Relaxed structures: amorphous Sn65W20Ga15 oxide

A learned potential made each cell by melting and quenching, and DFT then relaxed it at 0 K.

A cell of the glass, with its volume free (Ga4O69Sn21W7), relaxed in r2SCAN+rVV10:
101
Lattice="11.1693 0 0 0 11.1693 0 0 0 11.1693" pbc="T T T"
O 3.752 2.92 0.044
W 5.138 4.174 0.039
O 6.086 5.828 0.162
O 10.731 8.514 0.257
Sn 0.724 10.136 0.326
O 4.483 10.969 0.294
O 5.558 8.37 0.546
Sn 9.815 4.121 0.679
O 6.266 3.068 0.849
O 1.768 4.687 0.848
O 7.37 0.516 0.942
Sn 2.066 2.524 1.046
O 0.117 2.829 1.337
O 10.426 10.976 1.493
Sn 4.868 6.939 1.628
O 4.33 4.903 1.696
O 2.157 9.757 1.72
Sn 8.591 10.172 1.729
O 9.899 5.803 1.892
W 4.02 10.852 2.038
O 8.859 2.991 2.056
Ga 10.2 1.581 2.159
O 2.878 7.015 2.208
O 2.712 0.958 2.391
Sn 7.087 1.972 2.377
O 5.423 0.549 2.699
O 4.344 9.252 2.811
Sn 2.608 5.101 2.858
O 2.287 3.172 2.958
O 8.672 0.718 3.115
O 5.986 6.6 3.163
O 0.315 8.137 3.217
O 8.155 8.971 3.203
W 10.619 6.53 3.385
Sn 2.313 8.674 3.452
O 11.154 1.39 3.787
O 6.256 2.949 3.794
O 0.819 5.448 3.833
Sn 1.938 1.639 4.323
O 2.417 10.429 4.524
O 3.585 4.918 4.634
O 9.43 6.544 4.625
O 3.386 7.595 4.767
Sn 5.134 6.33 4.878
Sn 9.518 1.181 5.033
Sn 7.896 9.126 5.194
O 7.884 0.017 5.42
O 3.543 1.425 5.439
O 8.767 2.895 5.447
Ga 6.957 3.212 5.435
O 6.334 7.918 5.577
O 9.829 9.002 5.626
O 1.271 2.977 5.678
O 6.257 4.893 5.827
O 1.178 8.419 5.941
O 10.773 0.187 6.169
Sn 3.443 10.81 6.332
Sn 2.538 4.252 6.363
O 5.417 10.518 6.539
Ga 2.732 7.428 6.552
W 0.034 9.596 6.658
O 4.495 6.519 6.818
O 6.315 2.132 6.877
O 1.804 5.929 6.954
Sn 7.08 0.271 7.295
O 3.63 8.915 7.288
O 7.582 9.399 7.282
O 1.638 10.63 7.301
O 4.157 3.776 7.447
Sn 5.637 8.572 7.445
Sn 5.682 5.156 7.781
O 7.704 4.929 7.924
O 8.851 0.921 8.015
O 3.679 0.92 8.228
Ga 5.006 2.226 8.246
O 10.29 6.246 8.17
O 10.687 9.049 8.268
O 9.911 3.411 8.451
O 0.647 1.733 8.597
O 6.059 6.927 8.675
W 9.19 4.974 8.909
O 1.777 4.074 9.045
Sn 2.013 0.364 9.124
O 6.278 0.912 9.139
W 10.113 1.457 9.212
O 5.63 3.787 9.413
O 5.972 9.299 9.352
O 1.409 7.003 9.67
Sn 10.607 7.57 9.711
O 8.663 6.995 9.883
O 1.886 9.763 9.938
O 10.529 11.058 9.97
W 1.855 5.335 10.223
O 3.675 5.512 10.35
Sn 6.877 7.661 10.381
O 8.38 4.515 10.52
O 10.86 5.216 10.473
Sn 6.327 10.763 10.628
O 9.561 2.219 10.726
O 1.66 0.942 11.083
O 7.879 9.423 11.156

A cell of the glass, with its volume free (Ga6O69Sn21W6), relaxed in r2SCAN+rVV10:
102
Lattice="10.9736 0 0 0 10.9736 0 0 0 10.9736" pbc="T T T"
W 5.087 2.524 0.001
O 5.672 9.783 0.117
O 0.445 10.069 0.12
Ga 0.451 0.904 0.488
Sn 8.497 2.057 0.538
O 1.263 2.546 0.508
O 7.747 0.099 0.572
Sn 3.79 9.134 0.633
O 2.74 4.626 0.831
Sn 10.179 5.367 0.862
O 6.643 2.594 1.024
Sn 0.379 8.304 1.224
O 2.903 10.863 1.249
O 9.038 3.818 1.307
O 9.48 7.311 1.275
O 4.039 2.239 1.501
O 6.978 8.184 1.619
O 2.373 8.117 1.653
O 10.081 1.249 1.841
O 0.722 6.286 1.802
Ga 2.376 3.055 1.904
W 6.736 10.184 1.865
Sn 2.664 6.024 2.291
O 7.262 5.463 2.396
O 5.846 0.608 2.49
O 4.786 9.432 2.501
O 10.837 9.367 2.76
O 4.43 6.645 2.879
Sn 3.775 0.409 2.956
O 7.995 10.041 3.147
O 1.647 1.746 3.223
O 9.963 5.038 3.236
Ga 7.138 7.149 3.158
O 2.565 4.211 3.357
W 8.394 4.333 3.368
Sn 10.589 1.715 3.716
O 8.666 2.539 3.708
Sn 4.034 8.202 4.079
O 2.834 9.952 4.202
O 2.28 7.026 4.338
O 8.683 7.432 4.265
O 6.087 8.023 4.341
Sn 9.635 9.229 4.289
O 4.064 1.79 4.357
O 10.583 0.058 4.818
Sn 2.459 2.936 4.99
O 7.816 4.951 4.971
O 0.295 3.089 5.071
O 5.831 0.022 5.204
O 0.295 8.481 5.466
O 10.531 5.81 5.553
Sn 1.375 10.212 5.586
O 2.031 4.834 5.853
W 1.336 6.516 5.903
Sn 6.432 9.278 5.903
O 8.461 9.726 5.932
O 4.431 8.665 6.026
O 1.748 1.145 6.131
Ga 5.048 1.416 6.11
Sn 8.703 6.468 6.139
O 3.733 2.8 6.633
O 6.611 2.379 6.837
Sn 10.832 3.937 6.88
O 7.28 7.65 6.929
O 2.218 7.333 7.136
O 9.543 2.426 7.294
O 8.793 4.762 7.34
O 2.103 9.728 7.401
O 4.176 0.392 7.567
O 9.71 7.418 7.72
O 0.588 5.569 7.751
W 7.418 3.57 7.913
Sn 8.624 9.094 7.901
Sn 4.061 9.305 7.881
Sn 2.649 1.612 7.97
O 6.071 9.691 8.036
O 10.479 9.993 8.001
O 1.223 3.082 8.213
O 6.146 4.736 8.162
O 4.699 7.38 8.389
O 8.189 0.118 8.501
Sn 10.047 0.948 8.456
O 1.139 0.664 9.087
O 3.233 5.215 9.096
Ga 10.626 6.413 9.074
Sn 1.123 9.557 9.2
O 7.827 2.927 9.527
W 4.74 6.123 9.631
Ga 6.716 10.567 9.629
O 3.115 9.416 9.706
O 3.407 2.419 9.752
O 8.048 8.952 9.825
O 5.734 1.23 9.888
Sn 1.994 3.917 9.991
O 0.532 7.792 10.038
O 9.101 5.967 10.126
O 9.992 1.548 10.328
O 0.317 4.919 10.253
O 6.459 6.307 10.285
O 5.137 4.223 10.517
O 4.059 7.105 10.964
Sn 7.909 7.371 10.952

A cell of the glass, with its volume free (Ga4O69Sn21W7), relaxed in r2SCAN+rVV10:
101
Lattice="10.9051 0 0 0 10.9051 0 0 0 10.9051" pbc="T T T"
O 8.563 3.303 0.14
Sn 3.277 8.108 0.227
O 4.593 1.179 0.534
O 1.793 0.451 0.662
O 3.805 4.222 0.725
O 9.73 6.033 0.85
O 6.319 4.058 0.992
W 8.2 4.766 1.109
O 10.119 1.416 1.219
O 1.242 4.859 1.218
O 4.78 7.122 1.374
Ga 10.489 7.778 1.388
O 6.707 9.667 1.424
O 3.872 9.623 1.464
O 1.499 7.974 1.62
Sn 8.502 0.026 1.655
O 7.153 1.486 1.805
O 10.034 9.599 1.87
Sn 3.259 0.611 2.051
Sn 5.081 5.263 2.123
O 7.087 5.927 2.323
Ga 5.334 8.695 2.41
O 2.386 2.459 2.494
O 9.126 4.201 2.531
W 1.903 4.156 2.675
O 9.457 7.453 3.054
O 3.311 5.159 3.217
Ga 2.138 8.709 3.172
O 4.658 0.729 3.403
O 1.98 10.608 3.358
Sn 6.33 1.741 3.551
O 5.523 3.631 3.629
O 3.85 8.263 3.623
O 8.461 10.676 3.717
O 0.599 4.195 3.915
O 6.377 8.413 3.944
Sn 9.855 9.225 4.021
Sn 7.695 6.886 4.078
O 8.244 2.442 4.26
Sn 9.566 3.943 4.504
O 5.46 6.158 4.61
O 0.852 8.668 4.568
O 8.401 5.357 5.086
O 6.571 0.863 5.343
O 10.465 10.855 5.276
Sn 5.037 4.396 5.413
Sn 4.667 7.961 5.434
O 8.788 8.082 5.408
Sn 1.582 10.516 5.373
O 2.825 6.713 5.52
Sn 8.705 1.001 5.604
O 2.274 1.532 5.709
O 3.487 9.783 5.779
O 3.121 4.074 5.954
O 10.022 2.695 6.068
O 0.348 5.081 6.486
O 4.959 2.672 6.575
O 6.485 7.833 6.631
O 8.058 10.266 6.675
O 6.434 4.849 6.785
W 1.817 6.124 6.872
W 2.979 2.499 7.041
W 8.221 8.589 7.223
Sn 5.919 1.017 7.251
O 1.452 10.27 7.41
O 7.816 1.694 7.474
O 4.055 7.901 7.499
O 1.144 7.516 7.734
Sn 10.52 3.601 7.83
O 9.906 8.787 7.785
Sn 3.417 9.83 7.829
O 5.444 10.093 7.81
O 3.729 1.001 7.872
O 1.447 2.842 7.883
O 8.532 6.507 7.992
O 2.765 5.353 8.119
O 8.683 4.056 8.415
W 7.066 5.246 8.407
Ga 5.673 8.159 8.494
O 7.449 8.725 8.892
Sn 0.589 9.132 8.905
O 5.776 6.33 8.993
O 3.617 3.309 9.128
O 10.146 2.086 9.208
O 0.276 4.995 9.249
O 6.479 3.71 9.286
O 6.03 1.358 9.392
Sn 8.126 2.108 9.432
O 2.468 9.293 9.615
Sn 9.731 6.286 9.694
O 10.825 10.713 9.864
Sn 2.277 4.618 10.114
O 4.973 8.976 10.083
O 7.868 5.739 10.317
O 2.529 6.548 10.305
O 10.568 7.97 10.315
O 8.006 0.289 10.529
Sn 5.006 2.955 10.523
O 1.318 2.846 10.583
Sn 5.973 10.634 10.722
W 0.397 1.3 10.791

A cell of the glass, with its volume free (Ga4O66Sn21W6), relaxed in r2SCAN+rVV10:
97
Lattice="10.7938 0 0 0 10.7938 0 0 0 10.7938" pbc="T T T"
O 5.55 8.226 0
W 10.502 4.649 0.225
O 4.325 5.498 0.205
Sn 2.708 6.744 0.512
O 5.695 0.422 0.552
O 1.694 8.709 0.69
O 10.735 3.13 1.074
O 1.381 5.49 1.165
O 6.788 5.876 1.414
Sn 7.393 1.128 1.527
Sn 5.353 4.41 1.7
Sn 5.59 9.166 1.688
O 0.759 0.996 1.847
O 7.538 9.851 1.799
O 9.936 5.478 2.011
O 3.662 7.572 2.042
O 3.653 3.515 2.079
O 6.524 2.879 2.172
O 4.124 10.218 2.497
O 8.96 2.203 2.582
Sn 2.278 9.081 2.578
W 10.735 2.05 2.897
O 0.79 7.623 2.891
W 0.504 5.895 3.158
O 0.897 3.76 3.258
O 8.694 7.742 3.311
Sn 7.227 6.429 3.443
O 5.889 8.03 3.402
O 5.251 5.449 3.491
O 7.137 0.781 3.597
O 1.959 10.687 3.649
O 2.411 5.726 3.701
Sn 8.401 9.665 3.663
O 9.989 0.052 3.758
Sn 2.885 3.711 3.851
O 8.104 4.673 3.871
Sn 4.102 7 4.068
Sn 7.317 2.737 4.199
Ga 3.802 0.096 4.276
O 3.036 8.568 4.46
O 3.742 1.994 4.553
O 10.438 5.892 4.745
O 0.549 1.87 4.756
O 5.837 3.506 5.231
Sn 0.715 10.579 5.244
O 0.152 8.721 5.311
O 8.884 2.973 5.461
O 7.69 9.309 5.488
O 5.093 10.346 5.515
O 7.21 6.257 5.67
O 2.659 4.043 5.824
Sn 8.858 5.083 5.909
O 4.428 6.41 6.024
O 2.555 0.321 6.083
O 7.063 1.19 6.48
Sn 3.334 2.256 6.579
Sn 10.364 2.275 6.644
Sn 5.841 4.964 6.604
Ga 0.336 7.718 6.745
W 6.969 10.296 6.827
O 10.433 0.329 6.859
O 10.413 4.305 6.916
O 1.669 6.466 6.945
Ga 3.985 10.132 6.979
O 1.504 2.544 7.542
O 9.574 6.92 7.46
O 4.693 3.551 7.589
O 7.584 4.387 7.565
Sn 1.455 4.567 7.593
O 2.83 8.881 7.574
Sn 3.501 6.964 7.779
O 5.618 9.659 7.921
O 4.058 0.981 7.979
O 8.28 10.07 8.088
O 9.297 2.139 8.394
O 5.324 6.185 8.436
O 0.331 8.555 8.47
O 2.955 5.152 8.739
O 6.312 1.676 9.096
Sn 7.738 3.137 9.201
Sn 9.605 0.308 9.269
Ga 4.424 4.197 9.346
W 9.486 7.715 9.255
O 7.818 7.06 9.404
O 0.613 4.397 9.507
Sn 1.865 9.452 9.546
O 0.733 0.282 9.641
O 2.849 7.598 9.586
W 4.747 1.016 9.796
O 6.201 4.227 10.125
O 3.552 10.438 10.087
O 9.374 9.25 10.222
O 3.964 2.541 10.257
Sn 6.196 6.427 10.308
O 8.824 4.39 10.378
O 10.332 6.657 10.384
O 8.434 1.426 10.64

A cell of the glass, with its volume free (Ga4O69Sn21W7), relaxed in r2SCAN+rVV10:
101
Lattice="10.9613 0 0 0 10.9613 0 0 0 10.9613" pbc="T T T"
O 8.392 0.364 0.154
W 3.175 3.977 0.277
O 10.894 5.669 0.389
O 8.349 5.614 0.773
Sn 6.779 7.084 0.759
O 6.88 3.189 0.968
O 4.797 7.934 0.985
O 1.051 9.215 0.971
O 3.468 2.418 1.124
O 3.392 5.404 1.284
O 7.121 9.017 1.341
Sn 7.51 1.365 1.642
O 5.736 0.487 1.751
W 9.918 5.063 1.859
Ga 5.274 9.571 1.856
O 3.452 10.605 2.099
O 5.922 5.938 2.203
O 0.021 3.503 2.361
O 9.291 0.862 2.488
Ga 4.21 6.888 2.5
Sn 1.914 9.483 2.692
Sn 4.091 1.463 2.804
Sn 6.571 4.178 2.893
O 8.579 4.325 2.86
O 10.282 6.403 2.906
O 2.378 7.572 2.963
O 9.719 9.017 3.107
O 1.659 5.016 3.269
O 7.107 2.253 3.411
O 4.684 3.326 3.484
O 4.925 8.618 3.478
O 0.614 10.739 3.588
O 2.184 2.009 3.68
O 7.813 7.257 3.924
W 9.533 10.645 3.861
W 1.03 3.491 3.989
O 4.03 6.066 4.295
O 5.014 0.441 4.382
O 7.78 10.742 4.36
Sn 9.62 7.536 4.641
Sn 2.088 6.48 4.677
O 2.557 9.718 4.709
O 6.463 4.866 4.771
O 10.435 3.881 4.886
Sn 6.707 1.335 5.119
O 10.164 0.886 5.219
Sn 4.472 9.619 5.194
Sn 1.458 0.397 5.37
O 0.332 6.89 5.391
O 2.199 4.425 5.469
Sn 4.546 4.381 5.466
Sn 6.693 6.783 5.462
O 9.84 9.377 5.548
O 1.067 2.35 5.882
O 6.116 8.712 5.913
O 5.453 2.659 6.124
O 3.217 0.906 6.271
O 8.018 2.601 6.259
Sn 9.997 2.563 6.43
O 8.484 6.769 6.467
O 2.662 7.471 6.492
O 5.259 6.032 6.625
O 6.704 0.405 6.945
O 1.078 10.495 7.128
Ga 1.955 3.558 7.221
O 4.269 9.882 7.327
O 3.675 4.361 7.433
Sn 10.137 10.003 7.478
Sn 6.603 2.275 7.819
O 0.08 3.744 7.823
Sn 6.248 9.512 7.82
O 9.798 1.126 7.857
O 8.271 9.273 7.879
O 10.244 7.91 8.047
W 3.397 0.711 8.113
W 2.289 7.329 8.248
O 6.69 7.425 8.218
O 2.275 2.101 8.366
O 6.661 4.201 8.384
W 8.583 7.293 8.368
O 1.25 5.918 8.546
Sn 5.147 5.499 8.564
O 4.907 1.471 8.667
O 9.022 5.561 9.018
O 3.83 6.957 9.087
O 1.587 8.67 9.121
O 7.789 2.234 9.417
O 10.184 10.201 9.536
Sn 10.869 4.727 9.593
O 2.867 10.792 9.619
O 6.214 9.994 9.707
Sn 9.666 1.381 9.875
O 4.376 4.08 9.954
O 8.302 7.897 10.221
Sn 7.661 4.204 10.264
O 6.268 5.766 10.293
O 1.617 3.929 10.377
Sn 1.062 10.342 10.374
O 9.62 3.417 10.593
Ga 7.75 9.654 10.62
O 0.485 1.25 10.727
